Relaxed point defects in LiKTe (P4/nmm)

Each is one defect in a periodic cell, named by the atoms that it adds and removes. Nearby atoms may have rearranged, and its site needn't be the most stable one. Unless it was free, the lattice is the bulk crystal's, which may come from another functional.

One interstitial Te atom (K16Li16Te17, charge -2), loosely relaxed in r2SCAN:
49
Lattice="0 9.675 -7.714 9.675 0 -7.714 -9.675 0 -7.714" pbc="T T T"
K -1.286 8.437 -20.634
K 1.204 5.877 -18.039
Te -1.084 8.353 -17.195
Te -1.342 3.564 -17.088
Te -6.062 8.308 -17.118
Te 3.602 8.462 -17.052
Li -3.508 8.29 -15.61
Li 1.21 8.498 -15.571
Li 5.992 8.507 -15.571
Li -1.169 5.981 -15.512
Li 3.598 6.035 -15.507
Li -6.072 6.076 -15.353
Li 1.967 3.474 -14.657
Te 0.827 0.937 -14.309
Te 1.161 6.148 -14.009
Te 6.039 6.159 -14.021
Te -3.576 6.032 -13.904
K -1.112 3.523 -13.005
K -6.055 8.665 -12.956
K 3.599 8.652 -12.957
K -6.073 3.629 -12.921
K -1.164 8.428 -12.893
Te 3.65 2.655 -12.697
K 3.601 5.551 -11.806
K 1.368 1.341 -10.623
K 5.865 1.324 -10.614
K -3.666 5.892 -10.316
K 0.977 5.994 -10.273
K 6.235 5.961 -10.271
K -3.609 1.224 -10.194
Te -1.371 8.376 -9.455
Te -1.116 3.573 -9.401
Te -6.065 3.584 -9.338
Te 3.606 3.7 -8.903
Li -0.986 1.102 -7.978
Li 8.217 1.11 -7.932
Li 1.056 8.309 -7.86
Li 3.599 1.222 -7.751
Li -1.291 5.982 -7.803
Li 1.159 3.6 -7.706
Li 6.049 3.596 -7.696
Li -6.028 1.286 -7.465
Li -4.4 3.486 -6.992
Te -3.267 0.909 -6.616
Te 1.206 1.195 -6.177
Te 5.999 1.189 -6.181
Te 1.106 6.03 -6.197
K -1.37 3.511 -5.295
K 1.152 1.223 -2.441

One interstitial Te atom (K16Li16Te17, charge -1, atomic moments summing to 0.6 μB), relaxed in r2SCAN:
49
Lattice="0 9.675 -7.714 9.675 0 -7.714 -9.675 0 -7.714" pbc="T T T"
K -1.296 8.45 -20.594
K 1.17 5.914 -18.015
Te -1.346 3.602 -17.069
Te -6.085 8.335 -17.101
Te -1.127 8.417 -17.093
Te 3.579 8.456 -17.033
Li -3.617 8.28 -15.597
Li -1.192 5.983 -15.487
Li 3.603 6.063 -15.507
Li 1.209 8.499 -15.523
Li 5.985 8.501 -15.534
Li 2.001 3.454 -14.746
Te 0.834 0.991 -14.208
Te 1.174 6.079 -13.968
Te 6.047 6.159 -13.992
Te -3.622 6.041 -13.918
K -1.194 3.552 -13.004
Te 3.997 2.392 -12.855
K -6.089 3.629 -12.93
K -1.17 8.403 -12.885
K -6.094 8.531 -12.926
K 3.594 8.634 -12.932
K 3.624 5.369 -11.845
K 1.408 1.34 -10.647
K 5.933 1.253 -10.395
K -3.604 1.231 -10.258
K -3.663 5.935 -10.328
K 6.225 6.032 -10.267
K 0.985 6.048 -10.244
Te -6.067 3.587 -9.358
Te -1.145 3.597 -9.385
Te -1.357 8.411 -9.405
Te 3.561 3.663 -8.977
Li -0.933 1.197 -7.973
Li 8.239 1.157 -7.892
Li -1.287 6.005 -7.782
Li 1.062 8.354 -7.832
Li -6.111 1.176 -7.662
Li 3.567 1.204 -7.735
Li 1.137 3.616 -7.705
Li 6.02 3.619 -7.726
Li 3.573 6.052 -7.68
Li -4.23 3.56 -7.264
Te -3.276 0.933 -6.591
Te 1.189 1.205 -6.163
Te 5.981 1.201 -6.208
Te 1.109 6.04 -6.195
K -1.365 3.552 -5.232
K 1.112 1.256 -2.481

One interstitial K atom (K17Li16Te16, charge +1), relaxed in r2SCAN:
49
Lattice="0 9.675 -7.714 9.675 0 -7.714 -9.675 0 -7.714" pbc="T T T"
K -1.21 8.441 -20.579
K 1.185 6.047 -18.061
Te 3.625 8.469 -17.054
Te -1.144 3.643 -16.966
Te -1.281 8.443 -16.965
Te -6.049 8.452 -16.968
Li 1.22 3.656 -15.456
Li -1.212 6.043 -15.462
Li 3.625 6.113 -15.527
Li -3.645 8.433 -15.455
Li 1.176 8.478 -15.468
Li 6.074 8.478 -15.467
Li -1.144 1.206 -15.395
Te -3.612 5.978 -13.954
Te 1.189 6.112 -13.957
Te 6.059 6.113 -13.955
Te 1.211 1.21 -13.87
K 3.625 3.957 -13.041
K -6.051 8.13 -13.04
K -6.051 3.592 -12.856
K -1.21 3.648 -12.864
K -1.217 8.441 -12.864
K 3.624 8.497 -12.855
K 3.623 1.21 -11.609
K -3.664 1.207 -10.353
K -3.609 6.048 -10.344
K 1.185 6.04 -10.342
K 6.064 6.04 -10.345
K 0.874 1.208 -10.172
K 6.382 1.206 -10.172
Te -6.049 3.635 -9.255
Te -1.279 3.644 -9.255
Te 3.625 3.617 -9.342
Te -1.146 8.444 -9.255
Li 3.625 1.206 -7.761
Li 1.177 3.612 -7.753
Li 6.074 3.611 -7.753
Li 3.626 5.975 -7.812
Li -6.051 1.207 -7.734
Li -1.281 1.207 -7.683
Li -3.644 3.657 -7.742
Li -1.212 6.044 -7.747
Li 1.22 8.434 -7.74
Te -3.635 1.207 -6.159
Te 1.194 1.207 -6.237
Te 6.055 1.207 -6.235
Te 1.191 5.978 -6.24
K -1.216 3.648 -5.151
K 1.239 1.206 -2.639

Te in place of one K atom (K15Li16Te17, charge +1), loosely relaxed in r2SCAN:
48
Lattice="0 9.675 -7.714 9.675 0 -7.714 -9.675 0 -7.714" pbc="T T T"
K -1.082 8.618 -20.564
K 1.223 6.051 -18.045
Te -1.259 3.675 -17.006
Te -5.998 8.411 -17.016
Te 3.51 8.545 -16.976
Te -1.028 8.663 -17.027
Li 1.223 3.654 -15.525
Li -1.159 5.917 -15.356
Li 3.603 6.006 -15.403
Li -3.754 8.519 -15.36
Li 6.062 8.476 -15.403
Li 1.239 8.561 -15.286
Te 1.208 1.21 -14.22
Te -3.626 6.048 -14.022
Te 1.204 6.035 -13.909
Te 6.054 6.029 -13.931
K -1.083 3.464 -12.874
K 3.463 3.48 -12.811
K -6.028 3.631 -12.818
K -1.23 8.429 -12.789
K 3.653 8.435 -12.804
K -6.221 8.606 -12.816
K -3.647 1.204 -10.358
K -3.676 6.084 -10.431
K 6.007 1.19 -10.309
K 1.202 6.032 -10.333
K 6.02 6.02 -10.307
Te 1.041 1.232 -9.793
Te -1.028 3.418 -9.32
Te 3.486 3.506 -9.268
Te -5.98 3.673 -9.31
Te -1.27 8.387 -9.296
Li -6.02 1.205 -7.809
Li 8.426 1.195 -7.815
Li 1.211 8.431 -7.81
Li 6.072 3.57 -7.702
Li 3.569 6.081 -7.701
Li 3.462 1.184 -7.626
Li 1.223 3.499 -7.557
Li -3.752 3.588 -7.623
Li -1.189 6.173 -7.612
Li -1.128 1.2 -7.511
Te -3.636 1.205 -6.176
Te 6.036 1.202 -6.215
Te 1.2 6.04 -6.196
Te 1.196 1.196 -5.836
K -1.236 3.648 -5.056
K 1.207 1.203 -2.437

Te in place of one K atom (K15Li16Te17, charge +3), loosely relaxed in r2SCAN:
48
Lattice="0 9.675 -7.714 9.675 0 -7.714 -9.675 0 -7.714" pbc="T T T"
K -1.141 8.541 -20.52
K 1.206 5.99 -18.074
Te -1.229 3.629 -17.016
Te -6.05 8.45 -17.017
Te -1.046 8.63 -16.981
Te 3.469 8.609 -16.975
Li -3.513 3.555 -15.39
Li 1.203 3.612 -15.45
Li -1.159 5.884 -15.375
Li 3.583 5.909 -15.373
Li -6.123 6.168 -15.389
Li 1.215 8.18 -15.377
Li -3.798 8.52 -15.373
Li 6.16 8.493 -15.375
Te -3.639 6.04 -14.071
Te 1.2 1.204 -13.951
Te 6.036 6.037 -13.989
Te 1.199 5.992 -13.87
K -5.983 3.697 -12.859
K -1.295 8.383 -12.857
K -1.134 3.527 -12.812
K 3.529 3.535 -12.786
K 3.702 8.375 -12.835
K -6.156 8.548 -12.805
K -3.691 1.208 -10.359
K 6.083 1.196 -10.356
K -3.643 6.043 -10.404
K 1.194 6.088 -10.356
K 6.034 6.038 -10.27
Te 1.189 1.203 -9.354
Te -1.06 3.464 -9.267
Te 3.468 3.471 -9.254
Te -6.041 3.637 -9.303
Te -1.242 8.435 -9.308
Li -6.068 1.206 -7.736
Li -1.501 1.214 -7.66
Li 3.894 1.195 -7.667
Li 8.46 1.196 -7.737
Li -3.782 3.587 -7.651
Li 1.196 3.9 -7.663
Li -1.185 6.174 -7.655
Li 1.194 8.464 -7.736
Te 1.201 1.203 -6.484
Te -3.689 1.205 -6.153
Te 6.081 1.198 -6.152
Te 1.194 6.087 -6.149
K -1.303 3.705 -5.121
K 1.198 1.201 -2.483

Te in place of one K atom (K15Li16Te17, charge -1), loosely relaxed in r2SCAN:
48
Lattice="0 9.675 -7.714 9.675 0 -7.714 -9.675 0 -7.714" pbc="T T T"
K -1.215 8.464 -20.859
K 1.18 6.198 -18.009
Te -1.176 3.645 -17.035
Te -6.036 8.5 -17.035
Te 3.794 8.382 -16.808
Te -1.446 8.232 -16.504
Li 1.294 8.713 -15.597
Li -1.199 1.272 -15.484
Li 1.273 3.665 -15.483
Li -8.407 8.48 -15.484
Li -3.571 3.658 -15.413
Li 3.677 5.996 -15.374
Li -6.022 6.107 -15.413
Li 6.09 8.442 -15.387
Li -1.094 5.745 -15.228
Li -3.936 8.587 -15.227
Te 1.249 1.253 -14.108
Te -3.576 6.105 -13.901
Te 1.26 5.982 -13.821
Te 6.041 6.045 -13.775
K -6.019 3.661 -12.908
K -1.17 8.511 -12.852
K 3.638 8.492 -12.907
K 3.543 3.55 -12.696
K -1.005 3.334 -12.549
K -6.346 8.675 -12.549
Te 0.116 0.12 -10.462
K -3.6 6.08 -10.36
K -3.484 1.185 -10.295
K 6.037 1.216 -10.256
K 1.212 6.039 -10.256
K 6.018 6.021 -10.272
Te -6.009 3.669 -9.333
Te -1.197 8.481 -9.255
Te 3.676 3.68 -9.195
Te -1.297 3.797 -9.096
Li -0.969 1.296 -7.883
Li 3.544 1.23 -7.832
Li -6.015 1.277 -7.769
Li 1.225 3.546 -7.834
Li -3.683 3.682 -7.659
Li -1.239 6.093 -7.674
Te 6.068 1.26 -6.198
Te 1.255 6.07 -6.199
Te 1.238 1.243 -6.12
Te -3.699 1.266 -6.103
K -1.187 3.641 -5.194
K 1.238 1.242 -2.573

Te in place of one K atom (K15Li16Te17, charge +2, atomic moments summing to 0.6 μB), relaxed in r2SCAN:
48
Lattice="0 9.675 -7.714 9.675 0 -7.714 -9.675 0 -7.714" pbc="T T T"
K -1.119 8.562 -20.547
K 1.205 6.031 -18.053
Te -1.248 3.649 -17.014
Te -6.03 8.429 -17.013
Te -1.041 8.64 -16.994
Te 3.45 8.624 -16.992
Li 1.205 3.64 -15.498
Li -3.547 3.559 -15.394
Li -1.158 5.936 -15.387
Li 3.584 5.95 -15.38
Li -6.12 6.133 -15.393
Li -3.744 8.52 -15.386
Li 6.122 8.491 -15.381
Li 1.21 8.418 -15.286
Te 1.197 1.202 -14.08
Te -3.639 6.04 -14.044
Te 6.037 6.039 -13.964
Te 1.202 6.03 -13.898
K -1.11 3.507 -12.852
K 3.507 3.513 -12.828
K -6.017 3.661 -12.821
K -1.261 8.417 -12.821
K 3.667 8.409 -12.8
K -6.175 8.571 -12.845
K -3.644 6.044 -10.414
K -3.649 1.207 -10.341
K 6.041 1.195 -10.339
K 1.193 6.046 -10.341
K 6.032 6.037 -10.286
Te 1.188 1.201 -9.642
Te -1.046 3.445 -9.284
Te 3.444 3.449 -9.274
Te -6.018 3.659 -9.308
Te -1.26 8.417 -9.303
Li -6.041 1.208 -7.784
Li 8.434 1.196 -7.784
Li 1.192 8.439 -7.783
Li -3.738 3.588 -7.66
Li -1.188 6.134 -7.662
Li -1.263 1.21 -7.568
Li 3.655 1.193 -7.577
Li 1.194 3.66 -7.572
Te -3.65 1.206 -6.183
Te 6.043 1.2 -6.183
Te 1.195 6.049 -6.184
Te 1.197 1.202 -6.048
K -1.27 3.671 -5.084
K 1.198 1.202 -2.521

Te in place of one K atom (K15Li16Te17, charge -2, atomic moments summing to 0.6 μB), relaxed in r2SCAN:
48
Lattice="0 9.675 -7.714 9.675 0 -7.714 -9.675 0 -7.714" pbc="T T T"
K -1.098 8.581 -20.361
K 1.194 6.031 -17.901
Te -1.265 3.602 -17.045
Te -6.079 8.418 -17.044
Te -1.294 8.384 -16.842
Te 3.801 8.201 -16.733
Li 1.322 9.108 -16.138
Li 1.141 3.58 -15.469
Li -3.466 3.601 -15.263
Li -1.217 5.931 -15.323
Li 3.628 5.884 -15.276
Li -6.079 6.217 -15.262
Li 6.124 8.367 -15.293
Li -3.753 8.466 -15.32
Te 1.111 1.118 -14.278
Te 1.154 5.86 -13.811
Te -3.635 6.045 -13.83
Te 6.011 6.015 -13.668
K -1.173 8.519 -13.073
K 3.523 8.419 -12.967
K -6.057 3.617 -12.894
K 3.442 3.449 -12.669
K -0.916 3.295 -12.48
K -6.386 8.76 -12.482
Te 1.618 1.605 -10.413
K -3.661 6.014 -10.367
K 5.9 1.163 -10.259
K 1.155 5.913 -10.263
K -3.642 1.199 -10.177
K 6.056 6.06 -10.212
Te -6.087 3.591 -9.283
Te -1.278 8.403 -9.346
Te -1.47 3.8 -9.018
Te 3.787 3.793 -8.996
Li -0.506 1.332 -8.49
Li 3.456 1.199 -7.906
Li 1.196 3.497 -7.873
Li -6.104 1.147 -7.754
Li 8.373 1.153 -7.811
Li 1.147 8.38 -7.811
Li -3.794 3.63 -7.562
Li -1.313 6.127 -7.581
Te -3.832 1.163 -6.09
Te 1.229 1.235 -6.142
Te 6.093 1.177 -6.1
Te 1.168 6.095 -6.097
K -1.269 3.515 -5.257
K 1.162 1.168 -2.567

Te in place of one Li atom (K16Li15Te17, charge +3), loosely relaxed in r2SCAN:
48
Lattice="0 9.675 -7.714 9.675 0 -7.714 -9.675 0 -7.714" pbc="T T T"
K -1.278 8.39 -20.541
K 1.132 6.115 -18.036
Te -1.2 3.622 -16.971
Te -6.046 8.399 -16.998
Te -1.22 8.47 -16.975
Te 3.633 8.427 -16.932
Li -3.616 3.642 -15.431
Li 1.071 3.766 -15.428
Li -1.211 6.048 -15.431
Li -3.491 8.329 -15.431
Li 6.065 8.448 -15.431
Li 1.194 8.454 -15.431
Li -6.049 5.928 -15.315
Li 3.629 6.167 -15.314
Te 1.147 1.212 -13.868
Te 1.214 6.038 -13.889
Te 6.042 6.035 -13.889
Te -3.635 6.057 -13.889
K -6.047 3.582 -12.915
K 3.626 8.514 -12.916
K -1.279 3.705 -12.824
K -1.143 8.391 -12.825
K 3.626 3.796 -12.687
K -6.046 8.299 -12.688
K -3.458 1.208 -10.459
K 1.133 5.979 -10.32
K 6.123 5.979 -10.324
K -3.551 6.115 -10.32
K 1.255 1.21 -10.233
K 6 1.21 -10.234
Te -1.222 3.625 -9.258
Te -6.048 3.694 -9.281
Te -1.196 8.47 -9.258
Te 3.621 3.668 -9.219
Li -1.092 1.211 -7.833
Li 8.346 1.208 -7.832
Te -6.046 1.209 -7.707
Li 3.626 1.211 -7.717
Li 1.191 3.646 -7.716
Li -3.494 3.762 -7.715
Li -1.209 6.048 -7.717
Li 1.076 8.332 -7.717
Te -3.567 1.209 -6.153
Te 1.169 1.216 -6.213
Te 6.086 1.204 -6.216
Te 1.213 6.061 -6.176
K -1.142 3.706 -5.114
K 1.04 1.211 -2.747

Te in place of one Li atom (K16Li15Te17, charge -1), loosely relaxed in r2SCAN:
48
Lattice="0 9.675 -7.714 9.675 0 -7.714 -9.675 0 -7.714" pbc="T T T"
K -1.3 8.498 -20.444
K 1.216 6.109 -17.997
Te -1.143 3.606 -16.952
Te -1.198 8.468 -16.933
Te 3.667 8.528 -16.902
Li 3.648 6.07 -15.472
Li 1.266 3.571 -15.427
Li -3.603 3.653 -15.432
Li -1.195 6.059 -15.434
Li -3.676 8.524 -15.44
Li 1.211 8.465 -15.431
Li 6.088 8.495 -15.422
Li -1.17 1.256 -15.337
Te 6.066 6.042 -13.923
Te -3.652 6.118 -13.915
Te 1.214 6.058 -13.934
Te 0.867 1.499 -13.377
K 3.657 8.469 -13.07
K 3.672 3.464 -13.014
K -6.022 3.675 -12.87
K -1.145 8.473 -12.866
K -1.38 3.812 -12.731
K -6.018 8.497 -12.69
K 1.247 5.95 -10.423
K 6.22 5.887 -10.412
K 6.097 1.235 -10.281
K -3.613 6.117 -10.3
K 1.214 1.237 -10.07
K -3.777 1.258 -10.143
Te 3.896 8.143 -9.745
Te -6.016 3.86 -9.382
Te 3.677 3.629 -9.279
Te -1.229 8.464 -9.28
Te -1.212 3.65 -9.221
Li 3.674 6.083 -7.811
Te -6.988 0.284 -7.667
Li -1.185 1.226 -7.676
Li 3.694 1.275 -7.716
Li -3.638 3.616 -7.717
Li 1.239 3.669 -7.724
Li -1.235 6.022 -7.717
Li 0.927 8.162 -7.731
Te 1.271 1.245 -6.247
Te 6.046 1.258 -6.158
Te 1.212 6.027 -6.158
Te -3.397 1.233 -6.055
K -1.142 3.639 -5.134
K 1.233 1.243 -2.775

Te in place of one Li atom (K16Li15Te17, charge -3), loosely relaxed in r2SCAN:
48
Lattice="0 9.675 -7.714 9.675 0 -7.714 -9.675 0 -7.714" pbc="T T T"
K -1.373 8.367 -20.49
K 1.115 6.195 -18.071
Te -1.097 3.597 -16.883
Te -1.331 8.483 -16.891
Te 3.625 8.515 -16.898
Li 3.628 5.945 -15.597
Li -8.048 8.821 -15.474
Li -4.091 8.805 -15.486
Li 1.549 3.166 -15.36
Li -3.579 3.678 -15.431
Li -1.217 6.044 -15.432
Li 1.146 8.405 -15.432
Li 6.1 8.407 -15.427
Li -1.126 1.208 -15.254
Te 1.223 5.931 -13.976
Te 6.024 5.938 -13.977
Te -3.665 6.164 -13.981
Te 0.652 1.235 -13.195
K -6.052 3.74 -13.172
K 3.621 8.343 -13.186
K -1.412 3.739 -12.758
K -1.06 8.373 -12.787
K 3.625 3.349 -12.713
K -6.06 8.751 -12.706
K -3.903 1.203 -10.436
K 1.097 5.856 -10.387
K 6.157 5.854 -10.386
K -3.53 6.219 -10.37
K 1.083 1.204 -9.967
K 6.164 1.202 -9.969
Te -6.032 4.168 -9.935
Te 3.63 7.904 -9.934
Te -1.324 3.605 -9.161
Te 3.623 3.562 -9.187
Te -1.092 8.484 -9.169
Li 3.622 6.114 -7.889
Te -6.071 1.177 -7.718
Li 3.622 1.202 -7.716
Li -4.063 3.193 -7.718
Li 1.15 3.68 -7.716
Li -1.212 6.044 -7.716
Li -1.315 1.209 -7.549
Te 1.232 6.162 -6.264
Te 1.255 1.205 -6.246
Te 5.986 1.204 -6.245
Te -3.099 1.219 -5.501
K -1.042 3.732 -5.065
K 1.479 1.216 -2.727

Te in place of one Li atom (K16Li15Te17, charge +2, atomic moments summing to 0.6 μB), loosely relaxed in r2SCAN:
48
Lattice="0 9.675 -7.714 9.675 0 -7.714 -9.675 0 -7.714" pbc="T T T"
K -1.286 8.379 -20.546
K 1.124 6.12 -18.065
Te -1.199 3.614 -16.979
Te -6.046 8.369 -17.002
Te 3.631 8.43 -16.979
Te -1.213 8.461 -16.978
Li -3.571 8.349 -15.465
Li -3.607 3.616 -15.427
Li 1.066 3.753 -15.425
Li -1.211 6.043 -15.434
Li 3.628 6.137 -15.378
Li 1.209 8.447 -15.439
Li 6.048 8.442 -15.44
Te -3.621 6.041 -13.901
Te 1.217 6.028 -13.893
Te 6.037 6.023 -13.892
Te 1.047 1.17 -13.844
K -6.046 3.59 -12.98
K 3.628 8.479 -12.856
K -1.281 3.67 -12.815
K -6.049 8.336 -12.803
K -1.13 8.378 -12.83
K 3.624 3.85 -12.602
K -3.587 1.16 -10.378
K -3.543 6.123 -10.352
K 1.238 1.198 -10.264
K 6.016 1.199 -10.255
K 1.164 5.997 -10.294
K 6.09 5.996 -10.294
Te -6.044 3.781 -9.428
Te -1.221 3.614 -9.261
Te -1.207 8.458 -9.267
Te 3.625 3.618 -9.187
Li -1.089 1.191 -7.82
Li 8.344 1.188 -7.82
Li 1.153 8.352 -7.752
Li 3.621 1.163 -7.714
Li 1.185 3.619 -7.712
Li -3.489 3.752 -7.711
Li -1.211 6.043 -7.719
Li 3.626 5.992 -7.679
Te -6.047 1.639 -7.489
Te 1.186 1.192 -6.195
Te 6.068 1.181 -6.201
Te 1.199 6.042 -6.186
Te -3.46 1.17 -6.12
K -1.137 3.674 -5.098
K 1.169 1.162 -2.655

Te in place of one Li atom (K16Li15Te17, charge -2, atomic moments summing to 0.6 μB), loosely relaxed in r2SCAN:
48
Lattice="0 9.675 -7.714 9.675 0 -7.714 -9.675 0 -7.714" pbc="T T T"
K -1.408 8.321 -20.405
K 1.239 6.194 -18.118
Te -1.116 3.622 -17.014
Te -1.24 8.413 -16.851
Te 3.698 8.503 -16.918
Li 1.431 3.674 -15.736
Li -1.198 5.992 -15.452
Li 3.686 6.028 -15.532
Li -3.743 8.471 -15.468
Li -3.54 3.59 -15.43
Li 1.224 8.361 -15.406
Li 6.14 8.493 -15.427
Li -0.612 1.209 -15.284
Te 1.235 5.963 -13.971
Te 6.036 6 -13.938
Te -3.654 6.1 -13.933
K -6.013 3.678 -13.014
K 3.665 8.4 -13.024
K 3.47 3.342 -12.867
K -1.175 8.44 -12.921
K -6.217 8.73 -12.845
Te 0.511 1.256 -12.694
K -1.472 3.806 -12.67
K 1.246 5.854 -10.435
K 6.136 5.86 -10.392
K -3.543 6.217 -10.376
K -3.784 1.197 -10.18
K 6.17 1.2 -10.233
K 1.229 1.196 -9.676
Te -5.904 3.98 -9.661
Te 3.769 8.08 -9.672
Te -1.121 8.453 -9.308
Te 3.699 3.57 -9.206
Te -1.235 3.663 -9.127
Li 1.423 8.362 -8.046
Li -3.724 3.617 -7.751
Li 3.682 6.045 -7.82
Li -1.272 1.203 -7.653
Li 3.742 1.201 -7.672
Li 1.226 3.714 -7.69
Li -1.19 6.088 -7.738
Te -7.388 1.169 -7.505
Te 1.244 1.2 -6.238
Te 6.03 1.204 -6.169
Te 1.24 6.116 -6.243
Te -3.483 1.204 -6.066
K -1.175 3.641 -5.203
K 1.327 1.197 -2.856

K in place of one Te atom (K17Li16Te15, charge +1), relaxed in r2SCAN:
48
Lattice="0 9.675 -7.714 9.675 0 -7.714 -9.675 0 -7.714" pbc="T T T"
K -1.393 8.244 -20.45
K 1.229 6.122 -18.07
Te -1.206 3.628 -16.985
Te -6.041 8.466 -17.003
Te -1.204 8.464 -16.943
Te 3.642 8.463 -16.909
Li 1.227 3.867 -15.632
Li -3.626 3.645 -15.432
Li 3.627 6.039 -15.429
Li -1.215 6.059 -15.446
Li 1.208 8.419 -15.379
Li -3.626 8.473 -15.448
Li 6.051 8.457 -15.426
Te 1.198 6.012 -13.889
Te 6.038 6.03 -13.917
Te -3.636 6.07 -13.921
K 0.853 1.206 -13.479
K 3.626 8.462 -12.861
K -6.045 3.64 -12.847
K 3.755 3.731 -12.79
K -5.912 8.358 -12.772
K -1.208 8.478 -12.85
K -1.397 3.862 -12.72
K 5.949 1.211 -10.396
K 1.229 5.976 -10.357
K -3.575 1.212 -10.323
K 6.033 6.04 -10.275
K -3.641 6.056 -10.258
K 1.241 1.211 -9.881
Te -6.042 3.63 -9.278
Te -1.205 8.472 -9.255
Te -1.204 3.632 -9.218
Te 3.638 3.631 -9.206
Li 8.154 1.218 -8.003
Li -5.879 1.207 -7.854
Li 1.237 8.23 -7.919
Li -1.24 1.206 -7.676
Li 3.702 1.216 -7.651
Li -3.628 3.622 -7.727
Li 1.218 3.678 -7.665
Li -1.212 6.039 -7.726
Li 3.63 6.056 -7.722
Te -3.638 1.208 -6.199
Te 1.225 1.212 -6.19
Te 6.143 1.216 -6.152
Te 1.206 6.088 -6.176
K -1.205 3.616 -5.149
K 1.225 1.212 -2.633

K in place of one Te atom (K17Li16Te15, charge +3), relaxed in r2SCAN:
48
Lattice="0 9.675 -7.714 9.675 0 -7.714 -9.675 0 -7.714" pbc="T T T"
K -1.369 8.307 -20.479
K 1.214 6.201 -18.088
Te -1.217 8.459 -16.937
Te 3.638 8.462 -16.937
Te -1.13 3.547 -16.816
Te -6.127 8.547 -16.818
Li 1.208 4.293 -15.741
Li -3.676 3.659 -15.369
Li -6.016 6.001 -15.369
Li -1.236 6.096 -15.371
Li 3.657 6.094 -15.372
Li -3.579 8.439 -15.369
Li 1.21 8.433 -15.38
Li 6.002 8.437 -15.371
K 1.209 1.213 -15.011
Te -3.623 6.049 -13.868
Te 6.048 6.048 -13.868
Te 1.21 6.035 -13.802
K -6.055 3.623 -12.768
K -1.367 3.791 -12.765
K 3.79 3.792 -12.767
K -5.887 8.311 -12.766
K -1.202 8.474 -12.769
K 3.622 8.472 -12.768
K -3.476 1.214 -10.373
K 5.897 1.209 -10.38
K 1.209 5.897 -10.382
K -3.628 6.048 -10.218
K 6.048 6.048 -10.222
K 1.211 1.211 -9.949
Te -1.214 3.637 -9.222
Te 3.636 3.636 -9.222
Te -6.13 3.543 -9.106
Te -1.125 8.552 -9.102
Li -5.384 1.208 -8.026
Li 7.803 1.213 -8.028
Li 1.213 7.805 -8.028
Li -1.243 1.21 -7.666
Li 3.663 1.211 -7.665
Li -3.582 3.659 -7.658
Li 1.21 3.665 -7.665
Li -1.238 6.003 -7.657
Te 1.211 1.213 -6.264
Te -3.641 1.214 -6.091
Te 6.064 1.21 -6.093
Te 1.21 6.065 -6.092
K -1.203 3.625 -5.054
K 1.214 1.213 -2.883

K in place of one Te atom (K17Li16Te15, charge -1, atomic moments summing to 0.8 μB), relaxed in r2SCAN:
48
Lattice="0 9.675 -7.714 9.675 0 -7.714 -9.675 0 -7.714" pbc="T T T"
K -1.306 8.38 -20.455
K 1.211 6.155 -18.084
Te -1.254 3.677 -17.155
Te -5.996 8.42 -17.154
Te -1.24 8.43 -16.85
Te 3.673 8.417 -16.823
Li 1.162 3.666 -15.65
Li -3.567 3.625 -15.458
Li -1.203 5.984 -15.457
Li -6.051 6.111 -15.457
Li -3.688 8.474 -15.457
Li 3.624 6 -15.435
Li 1.217 8.396 -15.375
Li 6.093 8.473 -15.437
Te 1.206 5.997 -13.934
Te 6.049 6.047 -13.906
Te -3.626 6.051 -13.93
K 1.207 1.21 -13.257
K -6.035 3.643 -12.911
K -1.221 8.456 -12.91
K 3.638 8.459 -12.939
K 3.724 3.716 -12.74
K -1.365 3.78 -12.7
K -5.89 8.319 -12.701
K -3.513 1.212 -10.372
K 5.934 1.211 -10.372
K 1.211 5.942 -10.367
K -3.627 6.05 -10.268
K 6.048 6.048 -10.301
K 1.213 1.211 -9.819
Te -6.02 3.654 -9.365
Te -1.234 8.444 -9.367
Te -1.252 3.678 -9.107
Te 3.659 3.663 -9.141
Li -6.004 1.163 -7.933
Li 8.424 1.26 -7.933
Li 1.259 8.432 -7.938
Li -1.274 1.218 -7.664
Li 3.696 1.203 -7.663
Li -3.672 3.624 -7.723
Li 1.204 3.702 -7.662
Li -1.203 6.097 -7.723
Te -3.667 1.208 -6.225
Te 1.211 1.213 -6.181
Te 6.088 1.214 -6.223
Te 1.214 6.106 -6.222
K -1.217 3.639 -5.225
K 1.211 1.211 -2.651

K in place of one Te atom (K17Li16Te15, charge +2, atomic moments summing to 0.4 μB), relaxed in r2SCAN:
48
Lattice="0 9.675 -7.714 9.675 0 -7.714 -9.675 0 -7.714" pbc="T T T"
K -1.293 8.384 -20.487
K 1.212 6.209 -18.094
Te -1.225 8.45 -16.927
Te 3.645 8.451 -16.922
Te -1.14 3.562 -16.837
Te -6.112 8.535 -16.836
Li 1.208 4.24 -15.701
Li -3.673 3.661 -15.367
Li -6.016 6.002 -15.368
Li -1.239 6.094 -15.367
Li 3.66 6.092 -15.366
Li -3.58 8.438 -15.367
Li 6.004 8.438 -15.365
Li 1.209 8.468 -15.401
K 1.208 1.212 -14.803
Te -3.627 6.05 -13.852
Te 6.049 6.05 -13.848
Te 1.209 6.079 -13.833
K -6.058 3.619 -12.785
K -1.295 3.716 -12.767
K 3.713 3.714 -12.774
K -5.96 8.382 -12.767
K -1.197 8.479 -12.785
K 3.617 8.48 -12.788
K -3.467 1.212 -10.38
K 5.888 1.21 -10.38
K 1.21 5.889 -10.38
K 1.211 1.211 -10.153
K -3.627 6.048 -10.232
K 6.048 6.048 -10.237
Te -1.224 3.645 -9.208
Te 3.644 3.645 -9.213
Te -6.117 3.559 -9.12
Te -1.139 8.537 -9.117
Li -5.437 1.208 -7.987
Li 7.856 1.215 -7.987
Li 1.215 7.859 -7.986
Li -1.207 1.209 -7.687
Li 3.628 1.213 -7.686
Li 1.212 3.629 -7.686
Li -3.583 3.66 -7.651
Li -1.237 6.005 -7.652
Te 1.211 1.211 -6.226
Te -3.598 1.21 -6.119
Te 6.018 1.214 -6.118
Te 1.212 6.019 -6.118
K -1.196 3.618 -5.074
K 1.211 1.212 -2.815
